Relaxed structures from a DFT study of the intrinsic stacking fault on (111) in a random zinc-blende Ga0.5In0.5As alloy

They can include metastable forms and reference structures, such as a clean host or a free molecule. Learned potentials proposed many of the starting structures, and made any amorphous part.

The alloy (72 As, 36 Ga and 36 In atoms), relaxed in r2SCAN:
144
Lattice="12.4885 -7.2103 0 0 14.4205 0 0 -2.4034 20.417" pbc="T T T"
In 4.191 -2.359 0.387
Ga 8.241 -2.396 0.446
In 2.159 1.244 0.443
Ga 6.214 1.214 0.375
In 10.328 1.192 0.368
In 0.034 4.798 0.407
Ga 8.253 4.804 0.425
In 2.102 8.397 0.388
Ga 0.011 12.033 0.442
In 10.398 -6.023 0.464
Ga 4.239 4.802 0.468
Ga 6.273 8.335 0.464
As 8.185 -2.328 2.912
As 6.076 1.162 2.869
As 8.228 4.858 2.886
As 6.266 8.266 2.923
As 0.141 12.081 2.912
As 4.14 -2.271 3.018
As 10.378 1.182 2.978
As 0.118 4.755 3.039
As 4.177 4.777 2.98
As 2.073 8.233 3.002
As 10.567 -5.882 3.06
As 2.117 1.261 3.094
In 4.169 9.609 3.739
In 8.319 -4.796 3.846
Ga 2.104 -1.114 3.794
Ga 6.196 -1.142 3.771
Ga 4.165 2.436 3.822
In 8.21 2.388 3.788
Ga 6.228 5.95 3.802
In 10.419 6.037 3.804
In 0.024 9.613 3.845
In 10.4 -1.262 3.896
Ga 0.096 2.451 3.878
Ga 2.128 5.917 3.852
As 2.056 -1.174 6.242
As 6.337 -1.152 6.248
As 0.016 2.551 6.342
As 4.177 2.553 6.31
As 2.003 5.942 6.34
As 6.379 5.918 6.305
As 4.207 9.575 6.33
As 8.184 2.316 6.417
As 10.316 6.041 6.431
As 8.44 -4.877 6.475
As 10.361 -1.239 6.539
As 12.447 2.255 6.46
Ga 2.093 3.613 7.146
In 12.471 -7.124 7.246
In 6.287 -3.591 7.249
Ga 10.433 -3.625 7.249
Ga 12.468 -0.095 7.207
Ga 8.291 -0.013 7.2
In 4.185 0.053 7.185
Ga 6.241 3.601 7.224
In 4.209 7.119 7.187
In 2.092 10.807 7.203
In 10.321 3.567 7.278
Ga 8.311 7.193 7.253
As 2.153 3.474 9.62
As 10.374 -3.743 9.709
As 8.16 0.01 9.659
As 6.333 3.546 9.722
As 0.032 7.194 9.664
As 4.148 -0.014 9.84
As 4.309 7.226 9.802
As 8.292 7.217 9.759
As 2.194 10.945 9.809
As 6.088 -3.675 9.868
As 0.016 0.16 9.879
As 10.315 3.71 9.883
Ga 10.357 -6.044 10.6
In 8.26 -2.443 10.59
Ga 2.133 1.222 10.629
Ga 6.191 1.194 10.556
In 10.337 1.174 10.569
In 0.04 4.713 10.561
Ga 8.267 4.86 10.59
In 2.152 8.458 10.624
Ga 4.177 -2.357 10.719
In 4.193 4.763 10.655
Ga 6.268 8.409 10.676
In 0.032 12.094 10.692
As 6.134 1.157 13.044
As 10.304 -6.098 13.089
As 2.215 1.294 13.128
As 8.266 4.93 13.068
As 8.197 -2.481 13.207
As 4.183 -2.366 13.218
As 10.389 1.126 13.194
As 0.098 4.712 13.194
As 6.21 8.427 13.192
As 4.029 4.914 13.289
As 2.211 8.506 13.256
As 0.185 11.96 13.3
Ga 8.261 7.237 13.943
Ga 6.191 -3.62 14.025
In 10.376 -3.642 14.047
Ga 4.168 0.015 14.005
In 0.063 0.053 14.036
In 6.187 3.599 14.002
In 10.396 3.633 13.966
In 8.222 -0.031 14.108
Ga 2.097 3.591 14.064
In 0.088 7.192 14.086
Ga 4.169 7.266 14.058
Ga 2.217 10.821 14.083
As 8.329 7.217 16.416
As 6.243 -3.492 16.522
As 4.159 0.015 16.536
As 1.962 3.532 16.546
As 4.084 7.238 16.547
As 6.228 3.415 16.621
As 10.437 3.605 16.579
As 2.263 10.755 16.562
As 10.355 -3.411 16.672
As 8.194 -0.04 16.749
As 0.125 0.105 16.678
As 0.108 7.164 16.711
In 10.391 -5.92 17.447
Ga 4.214 -2.347 17.355
Ga 2.167 1.229 17.422
Ga 0.004 4.798 17.413
In 4.126 4.752 17.432
Ga 2.111 8.423 17.438
In 6.239 8.447 17.43
In 0.113 12.008 17.418
Ga 8.24 -2.384 17.469
Ga 6.17 1.126 17.517
In 10.405 1.177 17.526
In 8.294 4.795 17.454
As 4.274 -2.327 19.827
As 12.471 -2.398 19.85
As 2.244 1.292 19.902
As 2.007 8.48 19.915
As 8.164 -2.476 19.952
As 6.241 1.177 20.017
As 0.043 11.94 20.036
As 10.272 -5.944 20.062
As 10.377 1.342 20.144
As 4.284 4.736 20.064
As 8.241 4.736 20.076
As 6.321 8.284 20.071

The alloy (72 As, 36 Ga and 36 In atoms), relaxed in r2SCAN:
144
Lattice="12.4885 -7.2103 0 0 14.4205 0 2.0814 1.2017 20.4181" pbc="T T T"
In 4.186 -2.362 0.395
Ga 8.234 -2.398 0.442
In 12.525 -2.406 0.407
Ga 6.202 1.215 0.367
In 10.332 1.201 0.355
Ga 8.257 4.799 0.426
Ga 12.5 4.815 0.448
In 2.106 8.407 0.386
In 2.158 1.25 0.451
Ga 4.239 4.803 0.468
Ga 6.273 8.339 0.465
In 10.398 8.399 0.462
As 8.179 -2.336 2.907
As 6.063 1.159 2.862
As 8.229 4.848 2.884
As 12.629 4.864 2.919
As 6.263 8.263 2.924
As 12.604 -2.457 3.039
As 10.383 1.183 2.965
As 4.176 4.775 2.98
As 2.077 8.232 3.001
As 4.135 12.143 3.024
As 2.112 1.256 3.102
As 10.569 8.535 3.059
Ga 6.193 -1.144 3.764
Ga 4.157 2.437 3.823
In 8.207 2.374 3.769
In 12.517 2.397 3.849
Ga 6.231 5.947 3.798
In 10.417 6.035 3.801
In 4.169 9.607 3.755
In 8.32 9.616 3.844
Ga 2.103 13.302 3.808
Ga 12.584 -4.757 3.885
In 10.393 -1.26 3.883
Ga 2.126 5.915 3.854
As 6.341 -1.149 6.239
As 4.17 2.562 6.31
As 2.001 5.947 6.342
As 6.387 5.919 6.301
As 4.214 9.59 6.347
As 2.068 13.251 6.261
As 12.507 -4.649 6.351
As 8.184 2.307 6.395
As 10.32 6.046 6.429
As 10.357 -1.227 6.525
As 12.457 2.259 6.463
As 8.449 9.536 6.472
Ga 10.427 -3.61 7.234
Ga 12.462 -0.092 7.204
Ga 8.285 -0.014 7.203
In 4.205 0.067 7.189
Ga 2.091 3.624 7.174
Ga 6.246 3.593 7.195
In 10.316 3.564 7.246
In 4.214 7.122 7.171
In 12.473 7.302 7.243
In 2.095 10.813 7.235
In 6.311 10.837 7.249
Ga 8.316 7.187 7.272
As 10.358 -3.722 9.688
As 8.154 0.001 9.669
As 12.504 -0.018 9.661
As 2.151 3.485 9.661
As 6.344 3.526 9.682
As 4.189 0.007 9.843
As 10.298 3.696 9.844
As 4.315 7.224 9.781
As 8.297 7.205 9.79
As 2.195 10.944 9.848
As 12.504 7.372 9.874
As 6.127 10.761 9.866
In 12.5 -2.492 10.581
Ga 2.151 1.201 10.616
Ga 6.229 1.218 10.621
In 10.321 1.179 10.564
In 4.242 4.76 10.629
Ga 8.253 4.818 10.582
In 2.149 8.43 10.609
Ga 10.363 8.413 10.582
In 8.28 -2.426 10.669
In 12.48 4.876 10.667
Ga 6.259 8.422 10.662
Ga 4.211 12.08 10.68
As 2.268 1.157 13.101
As 8.174 4.755 13.062
As 10.351 8.532 13.064
As 12.402 -2.505 13.218
As 10.263 1.09 13.19
As 6.273 1.236 13.154
As 2.165 8.315 13.231
As 6.123 8.521 13.164
As 4.297 12.115 13.153
As 8.296 -2.383 13.315
As 12.459 4.754 13.27
As 4.284 4.866 13.26
Ga 10.347 -3.599 13.996
Ga 4.284 0.015 13.988
Ga 6.244 3.589 14.043
In 8.257 7.21 13.983
In 12.508 7.277 13.952
Ga 6.23 10.857 14.028
Ga 8.256 -0.002 14.057
In 12.444 -0.029 14.09
In 2.142 3.598 14.09
In 10.276 3.552 14.085
Ga 4.198 7.211 14.05
In 2.186 10.812 14.069
As 10.402 -3.609 16.458
As 4.333 -0.058 16.495
As 8.317 0.125 16.544
As 4.055 7.147 16.539
As 6.141 10.835 16.523
As 6.246 3.606 16.559
As 8.303 7.025 16.608
As 12.534 7.235 16.567
As 12.433 0.201 16.705
As 10.274 3.565 16.736
As 2.208 3.685 16.719
As 2.194 10.777 16.696
In 8.296 -2.371 17.418
In 2.212 1.174 17.449
Ga 6.275 1.247 17.358
Ga 4.253 4.837 17.416
Ga 2.096 8.412 17.41
In 6.208 8.362 17.442
Ga 4.185 12.039 17.419
In 12.473 -2.318 17.458
Ga 10.316 1.233 17.49
Ga 8.255 4.734 17.514
In 12.487 4.795 17.493
In 10.375 8.386 17.464
As 6.341 1.271 19.829
As 2.071 8.424 19.847
As 4.326 4.902 19.9
As 4.089 12.093 19.903
As 10.241 1.134 19.965
As 8.323 4.786 20.014
As 12.355 -2.334 20.07
As 12.46 4.954 20.121
As 6.369 8.344 20.069
As 10.323 8.337 20.083
As 8.393 11.89 20.064
As 2.13 15.539 20.058

The alloy (72 As, 36 Ga and 36 In atoms), relaxed in r2SCAN:
144
Lattice="12.4885 -7.2103 0 0 14.4205 0 -2.0814 1.2017 20.42" pbc="T T T"
In 4.183 -2.369 0.389
Ga 8.24 -2.397 0.448
In 2.162 1.241 0.442
Ga 6.206 1.212 0.372
In 10.325 1.196 0.363
In 0.028 4.808 0.401
Ga 8.25 4.802 0.43
In 2.099 8.406 0.379
Ga 0.011 12.027 0.445
Ga 4.245 4.8 0.468
Ga 6.278 8.338 0.462
In 10.394 8.408 0.461
As 8.185 -2.336 2.916
As 6.072 1.159 2.865
As 8.226 4.851 2.89
As 6.274 8.265 2.925
As 0.145 12.074 2.912
As 4.144 -2.282 3.019
As 10.383 1.176 2.972
As 0.118 4.756 3.032
As 4.185 4.772 2.982
As 2.078 8.231 2.994
As 10.566 -5.885 3.057
As 2.118 1.253 3.093
In 4.172 9.6 3.748
Ga 2.111 -1.123 3.791
Ga 6.197 -1.141 3.771
Ga 4.163 2.432 3.824
In 8.213 2.377 3.779
Ga 2.132 5.913 3.844
Ga 6.23 5.953 3.812
In 10.419 6.031 3.793
In 0.029 9.608 3.84
In 8.324 -4.8 3.862
In 10.398 -1.267 3.895
Ga 0.095 2.452 3.865
As 2.064 -1.183 6.238
As 6.335 -1.135 6.25
As 0.008 2.557 6.326
As 4.171 2.554 6.311
As 2.002 5.938 6.331
As 6.374 5.931 6.32
As 4.209 9.577 6.341
As 8.188 2.313 6.406
As 10.314 6.04 6.419
As 8.442 -4.875 6.494
As 10.356 -1.238 6.537
As -0.038 9.464 6.452
Ga 2.079 3.607 7.143
In 6.289 -3.571 7.245
Ga 8.293 -0.009 7.216
In -0.013 0.086 7.202
In 4.178 0.058 7.199
Ga 6.246 3.599 7.201
Ga -0.021 7.112 7.184
In 4.193 7.123 7.21
In 2.091 10.802 7.215
Ga 10.436 -3.62 7.262
In 10.325 3.565 7.264
Ga 8.322 7.189 7.273
As 2.129 3.46 9.619
As 0.031 7.188 9.634
As 10.394 -3.737 9.728
As 8.17 0.01 9.682
As 6.349 3.53 9.687
As 0.035 0.15 9.825
As 4.283 7.23 9.831
As 8.322 7.206 9.786
As 2.185 10.933 9.825
As 4.138 -0.009 9.859
As 10.325 3.696 9.867
As 6.094 10.776 9.858
In 8.278 -2.445 10.621
Ga 6.189 1.197 10.561
In 10.365 1.171 10.577
In 0.051 4.74 10.596
In 4.201 4.726 10.585
Ga 8.275 4.822 10.586
Ga 6.276 8.428 10.611
Ga 10.421 8.377 10.602
Ga 4.161 -2.356 10.726
Ga 2.108 1.214 10.653
In 2.103 8.454 10.668
In 0.021 12.107 10.677
As 6.118 1.131 13.047
As 10.581 -6.064 13.092
As 8.279 4.764 13.062
As 6.217 8.53 13.085
As 8.251 -2.485 13.247
As 4.128 -2.377 13.226
As 10.503 1.095 13.206
As 2.102 1.248 13.175
As 4.028 4.741 13.199
As 0.142 4.879 13.24
As 1.947 8.532 13.308
As 0.128 12.115 13.29
In 8.354 7.24 13.94
Ga 0.112 0.031 14.019
Ga 4.123 0.013 13.987
In 10.452 3.603 14.029
In 4.115 7.223 14.019
Ga 6.182 10.837 13.972
In 10.485 -3.611 14.07
In 8.268 0.007 14.054
In 6.172 3.548 14.081
Ga 2.071 3.585 14.085
Ga 0.018 7.201 14.097
Ga 2.086 10.88 14.089
As 6.228 10.813 16.44
As 0.167 -0.04 16.517
As 4.171 0.133 16.496
As 2.072 3.608 16.587
As 4.144 7.031 16.638
As -0.124 7.143 16.573
As 8.372 7.208 16.556
As 1.997 10.852 16.569
As 10.531 -3.526 16.706
As 8.258 0.208 16.677
As 6.132 3.559 16.73
As 10.498 3.567 16.668
In 10.522 -6.034 17.449
In 4.151 -2.346 17.431
In 8.303 -2.315 17.429
Ga 2.127 1.245 17.356
Ga 10.4 1.21 17.405
Ga 0.077 4.831 17.442
Ga 0.009 12.045 17.405
Ga 6.154 1.23 17.486
Ga 4.103 4.73 17.506
In 8.327 4.787 17.525
In 2.042 8.364 17.453
In 6.224 8.389 17.458
As 10.385 1.218 19.843
As 2.189 1.263 19.828
As 0.159 4.9 19.917
As -0.084 12.092 19.893
As 6.075 1.13 19.963
As 4.164 4.78 20.01
As 8.189 -2.33 20.05
As 8.292 4.952 20.144
As 2.204 8.343 20.08
As 6.165 8.338 20.079
As 4.237 11.894 20.073
As -2.042 15.541 20.058

The alloy (72 As, 36 Ga and 36 In atoms), relaxed in r2SCAN:
144
Lattice="12.4885 -7.2103 0 0 14.4205 0 2.0814 1.2017 20.4222" pbc="T T T"
Ga 8.238 -2.399 0.434
Ga 6.203 1.207 0.39
In 10.353 1.213 0.352
In 0.048 4.815 0.427
Ga 4.236 4.786 0.445
Ga 8.265 4.804 0.434
Ga 12.498 4.821 0.428
In 2.109 8.394 0.377
In 10.393 8.408 0.439
In 4.159 12.038 0.401
In 2.145 1.231 0.469
Ga 6.27 8.331 0.49
As 8.182 -2.336 2.904
As 6.068 1.157 2.877
As 8.237 4.849 2.891
As 12.631 4.872 2.901
As 6.269 8.26 2.945
As 10.39 1.188 2.964
As 4.178 4.768 2.966
As 2.082 8.228 2.993
As 10.567 8.541 3.04
As 4.128 12.135 3.032
As 12.609 -2.449 3.054
As 2.108 1.252 3.116
Ga 6.192 -1.15 3.766
Ga 4.158 2.433 3.827
In 8.214 2.376 3.777
In 12.525 2.405 3.832
Ga 6.229 5.939 3.8
In 10.423 6.044 3.792
In 4.167 9.599 3.763
Ga 2.098 13.297 3.815
Ga 12.576 -4.758 3.882
In 10.392 -1.255 3.887
Ga 2.138 5.914 3.855
In 8.327 9.622 3.852
As 6.335 -1.149 6.243
As 12.493 -4.652 6.346
As 4.167 2.551 6.313
As 2.009 5.938 6.342
As 6.377 5.912 6.305
As 2.049 13.241 6.267
As 8.184 2.311 6.404
As 12.457 2.26 6.443
As 10.316 6.056 6.415
As 4.203 9.575 6.355
As 10.355 -1.224 6.531
As 8.446 9.55 6.481
Ga 12.472 -0.088 7.182
Ga 8.283 -0.01 7.21
In 4.187 0.053 7.192
Ga 2.082 3.607 7.159
Ga 6.241 3.588 7.21
In 10.327 3.575 7.232
In 4.211 7.114 7.201
In 2.088 10.802 7.242
In 6.293 10.837 7.246
Ga 10.43 -3.602 7.259
Ga 8.309 7.194 7.25
In 12.463 7.305 7.254
As 12.526 -0.002 9.633
As 2.138 3.457 9.638
As 10.381 -3.705 9.723
As 8.16 0.017 9.677
As 6.34 3.523 9.701
As 10.325 3.724 9.828
As 4.314 7.215 9.817
As 8.296 7.218 9.758
As 4.161 -0.018 9.85
As 12.491 7.381 9.888
As 6.109 10.762 9.862
As 2.183 10.926 9.855
In 10.351 1.205 10.518
Ga 8.271 4.84 10.54
In 12.54 -2.456 10.578
In 8.266 -2.424 10.635
Ga 2.134 1.189 10.641
Ga 6.196 1.194 10.603
In 4.205 4.733 10.616
Ga 10.345 8.412 10.588
In 12.499 4.896 10.691
In 2.15 8.426 10.65
Ga 6.274 8.425 10.651
Ga 4.185 12.055 10.705
As 8.282 4.809 12.989
As 2.195 1.146 13.134
As 6.143 1.128 13.109
As 10.427 1.226 13.124
As 6.215 8.521 13.14
As 10.267 8.541 13.057
As 12.625 -2.307 13.208
As 4.077 4.691 13.236
As 4.164 12.004 13.184
As 8.19 -2.397 13.261
As 12.608 4.893 13.295
As 2.235 8.339 13.279
In 12.512 -4.811 13.975
Ga 6.153 -1.195 14.033
Ga 4.179 2.353 14.019
In 8.274 2.396 14.021
In 6.211 6.02 14.013
In 10.352 6.067 13.99
Ga 4.188 9.657 14.03
Ga 8.245 9.663 13.951
Ga 2.177 13.233 13.987
In 10.394 -1.196 14.052
In 12.556 2.386 14.111
Ga 2.171 5.995 14.085
As 8.294 9.628 16.416
As 6.114 -1.103 16.543
As 4.301 2.481 16.518
As 4.083 9.693 16.535
As 2.155 13.167 16.461
As 12.496 -4.812 16.601
As 6.301 5.887 16.646
As 10.257 5.886 16.62
As 2.262 6.052 16.568
As 10.38 -1.066 16.659
As 12.459 2.251 16.737
As 8.334 2.4 16.676
In 8.259 -2.382 17.447
In 2.188 1.188 17.407
Ga 6.261 1.245 17.391
Ga 4.253 4.806 17.408
Ga 2.114 8.402 17.371
In 6.221 8.391 17.431
Ga 4.133 12.048 17.374
In 12.536 -2.32 17.452
Ga 10.344 1.213 17.518
Ga 8.288 4.727 17.534
In 12.497 4.788 17.459
In 10.345 8.37 17.456
As 2.078 8.42 19.828
As 6.337 1.259 19.867
As 4.305 4.871 19.904
As 4.062 12.073 19.878
As 10.252 1.145 19.997
As 8.344 4.775 20.035
As 2.121 15.546 20.031
As 12.379 -2.316 20.073
As 12.464 4.965 20.101
As 6.379 8.338 20.068
As 10.31 8.337 20.086
As 8.379 11.878 20.095

The alloy (72 As, 36 Ga and 36 In atoms), relaxed in r2SCAN:
144
Lattice="12.4885 -7.2103 0 0 14.4205 0 -2.0814 1.2017 20.4212" pbc="T T T"
In 4.182 -2.371 0.412
Ga 8.237 -2.394 0.422
Ga 6.218 1.209 0.369
In 10.308 1.202 0.386
In 0.022 4.809 0.413
Ga 8.25 4.804 0.416
In 2.118 8.398 0.376
Ga 0.003 12.046 0.446
In 2.152 1.235 0.459
Ga 4.261 4.786 0.463
Ga 6.284 8.333 0.469
In 10.374 8.424 0.46
As 8.185 -2.329 2.895
As 6.079 1.162 2.864
As 8.225 4.856 2.879
As 6.273 8.265 2.929
As 0.138 12.089 2.913
As 4.138 -2.28 3.041
As 10.373 1.187 2.989
As 0.113 4.757 3.044
As 4.188 4.77 2.976
As 2.086 8.23 2.994
As 10.557 -5.872 3.055
As 2.112 1.252 3.109
Ga 2.101 -1.121 3.816
Ga 6.201 -1.141 3.766
Ga 4.165 2.431 3.82
In 8.206 2.39 3.791
Ga 2.135 5.913 3.845
Ga 6.232 5.95 3.806
In 10.412 6.044 3.791
In 0.034 9.615 3.826
In 4.175 9.6 3.761
In 8.317 -4.788 3.857
In 10.392 -1.261 3.894
Ga 0.09 2.453 3.876
As 6.345 -1.145 6.245
As 2.055 -1.182 6.267
As 0.007 2.558 6.338
As 4.177 2.551 6.308
As 2.01 5.936 6.335
As 6.383 5.919 6.31
As 8.188 2.316 6.416
As 10.318 6.051 6.417
As -0.031 9.473 6.439
As 4.218 9.573 6.354
As 8.441 -4.87 6.487
As 10.356 -1.227 6.535
Ga 2.087 3.603 7.145
Ga 8.288 -0.007 7.219
In -0.023 0.096 7.243
In 4.19 0.053 7.187
Ga 6.245 3.595 7.214
In 10.33 3.573 7.249
Ga -0.016 7.124 7.176
In 4.21 7.112 7.204
In 2.098 10.794 7.231
In 6.295 -3.574 7.263
Ga 10.429 -3.607 7.251
Ga 8.317 7.193 7.259
As 2.135 3.449 9.622
As 0.026 7.207 9.626
As 10.37 -3.712 9.711
As 8.156 0.018 9.688
As 6.339 3.532 9.704
As 4.152 -0.017 9.842
As 10.318 3.716 9.85
As 4.311 7.213 9.823
As 8.303 7.213 9.767
As 2.189 10.909 9.844
As -0.005 0.172 9.876
As 6.101 10.772 9.881
In 10.348 1.195 10.548
In 0.044 4.745 10.539
In 8.272 -2.424 10.647
Ga 2.125 1.183 10.634
Ga 6.183 1.204 10.59
In 4.194 4.726 10.611
Ga 8.269 4.839 10.575
Ga 6.283 8.424 10.639
Ga 10.349 8.418 10.6
Ga 4.165 -2.355 10.719
In 2.137 8.41 10.655
In 0.023 12.103 10.655
As 8.279 4.809 13.035
As 10.284 -5.869 13.074
As 2.18 1.138 13.131
As 6.124 1.138 13.085
As 6.235 8.517 13.119
As 10.432 1.209 13.16
As 4.065 4.664 13.229
As 0.132 4.886 13.159
As 4.138 12.022 13.203
As 8.214 -2.4 13.277
As 2.226 8.312 13.284
As 0.143 12.099 13.252
Ga 8.254 -4.764 13.978
Ga 6.163 -1.184 13.979
Ga 4.151 2.331 14.034
In 0.043 2.416 14.006
In 8.256 2.369 14.027
In 6.172 6.022 14.006
In 10.396 6.064 13.959
Ga 4.197 9.645 13.955
Ga 2.141 -1.164 14.052
In 10.434 -1.221 14.092
Ga 2.147 5.948 14.069
In 0.077 9.618 14.105
As 4.146 9.65 16.421
As 8.342 -4.807 16.454
As 6.213 -1.056 16.461
As 1.968 -1.1 16.556
As 4.179 2.375 16.551
As 0.131 2.49 16.649
As 2.132 5.877 16.554
As 6.124 5.892 16.631
As 10.451 5.944 16.582
As 10.595 -1.153 16.712
As 8.293 2.257 16.678
As -0.091 9.684 16.728
In 10.472 -6.008 17.434
In 4.134 -2.35 17.426
In 8.327 -2.332 17.388
Ga 2.128 1.244 17.39
Ga 6.182 1.198 17.43
Ga 10.402 1.198 17.449
In 2.093 8.363 17.434
In 6.214 8.393 17.424
Ga -0.02 12.064 17.433
Ga 4.127 4.712 17.453
Ga 0.117 4.82 17.468
In 8.314 4.756 17.523
As 6.082 1.131 19.931
As 10.373 1.23 19.89
As 2.19 1.264 19.864
As 0.161 4.895 19.946
As -0.09 12.097 19.925
As 8.19 -2.322 20.023
As 4.179 4.766 19.983
As 8.293 4.953 20.147
As 2.23 8.328 20.071
As 6.159 8.338 20.06
As 10.424 8.356 20.054
As 4.228 11.884 20.074

The alloy (72 As, 36 Ga and 36 In atoms), relaxed in r2SCAN:
144
Lattice="12.4885 -7.2103 0 0 14.4205 0 0 -2.4034 20.4187" pbc="T T T"
In 4.176 -2.366 0.409
Ga 8.237 -2.383 0.447
Ga 6.209 1.207 0.357
In 10.32 1.193 0.359
In 0.045 4.815 0.414
Ga 8.249 4.79 0.443
In 2.122 8.385 0.398
Ga 0.014 12.038 0.428
In 10.396 -6 0.452
In 2.159 1.238 0.461
Ga 4.249 4.777 0.457
Ga 6.271 8.327 0.471
As 8.186 -2.327 2.912
As 6.075 1.159 2.856
As 8.225 4.844 2.898
As 6.264 8.261 2.933
As 0.14 12.085 2.901
As 4.133 -2.278 3.038
As 10.377 1.18 2.97
As 0.122 4.756 3.045
As 4.185 4.766 2.974
As 2.083 8.226 3.009
As 10.565 -5.877 3.051
As 2.115 1.253 3.11
In 8.319 -4.796 3.847
Ga 2.097 -1.121 3.813
Ga 6.196 -1.139 3.765
Ga 4.166 2.43 3.824
In 8.208 2.375 3.791
Ga 6.229 5.945 3.809
In 10.416 6.04 3.791
In 0.028 9.615 3.826
In 4.17 9.603 3.765
In 10.4 -1.26 3.893
Ga 0.093 2.452 3.879
Ga 2.138 5.909 3.855
As 6.341 -1.137 6.24
As 2.046 -1.175 6.264
As 0.009 2.562 6.34
As 4.173 2.553 6.312
As 2.01 5.941 6.343
As 6.381 5.918 6.313
As 8.186 2.321 6.418
As 12.456 2.265 6.44
As 10.312 6.053 6.418
As 4.207 9.577 6.358
As 8.443 -4.867 6.479
As 10.359 -1.222 6.533
In 12.457 -7.111 7.245
In 6.292 -3.573 7.241
Ga 10.431 -3.604 7.248
Ga 12.473 -0.084 7.183
Ga 8.289 -0.003 7.209
In 4.185 0.052 7.184
Ga 2.087 3.609 7.154
Ga 6.239 3.595 7.224
In 4.215 7.113 7.205
In 2.09 10.806 7.237
In 10.331 3.575 7.255
Ga 8.313 7.199 7.261
As 2.135 3.453 9.632
As 0.036 7.205 9.634
As 10.377 -3.711 9.709
As 8.16 0.017 9.673
As 6.333 3.525 9.719
As 4.15 -0.028 9.837
As 4.328 7.197 9.823
As 8.299 7.217 9.772
As 12.477 -7.041 9.879
As 6.101 -3.652 9.856
As 10.329 3.708 9.856
As 2.186 10.919 9.852
Ga 10.344 -5.998 10.606
In 8.267 -2.426 10.615
Ga 2.122 1.182 10.617
Ga 6.183 1.184 10.582
In 10.35 1.183 10.552
In 0.044 4.746 10.563
Ga 8.276 4.836 10.56
In 2.163 8.413 10.629
Ga 6.277 8.438 10.647
Ga 4.178 -2.366 10.718
In 4.19 4.72 10.65
In 0.021 12.11 10.688
As 8.289 4.815 13.012
As 10.273 -5.851 13.083
As 2.179 1.142 13.102
As 6.125 1.105 13.076
As 6.22 8.553 13.133
As 4.162 -2.409 13.207
As 8.201 -2.392 13.235
As 10.428 1.192 13.166
As 0.118 4.894 13.189
As 4.049 4.673 13.279
As 2.259 8.321 13.253
As 0.146 12.123 13.291
Ga 8.242 -4.729 13.98
Ga 2.191 -1.153 14.025
Ga 6.18 -1.207 14.027
Ga 4.16 2.302 14.006
In 0.05 2.407 14.008
In 8.242 2.371 13.977
In 6.188 6.048 13.957
In 10.38 6.089 13.979
In 0.102 9.6 14.033
Ga 4.182 9.658 14.039
In 10.393 -1.241 14.111
Ga 2.118 5.995 14.098
As 8.296 -4.68 16.463
As 6.253 -1.201 16.543
As 2.227 -1.094 16.521
As 4.214 2.264 16.507
As 4.047 9.712 16.547
As 8.19 2.288 16.612
As 0.177 2.44 16.649
As 6.213 6.043 16.564
As 10.401 6.026 16.603
As 1.988 6.072 16.583
As 0.058 9.541 16.639
As 10.384 -1.36 16.734
Ga 4.198 -2.345 17.35
In 10.412 -5.905 17.44
Ga 8.252 -2.417 17.416
Ga 2.197 1.213 17.416
In 4.127 4.741 17.422
Ga 0.024 4.79 17.413
Ga 2.075 8.428 17.424
In 0.104 12.038 17.41
Ga 6.198 1.118 17.459
In 10.38 1.154 17.525
In 8.282 4.761 17.49
In 6.209 8.487 17.465
As 4.263 -2.34 19.833
As 8.157 -2.475 19.923
As 12.479 -2.38 19.86
As 2.24 1.279 19.906
As 2.004 8.464 19.916
As 6.256 1.165 19.985
As 0.042 11.958 20.036
As 10.279 -5.91 20.063
As 10.371 1.348 20.148
As 4.296 4.71 20.062
As 8.244 4.72 20.111
As 6.313 8.288 20.104
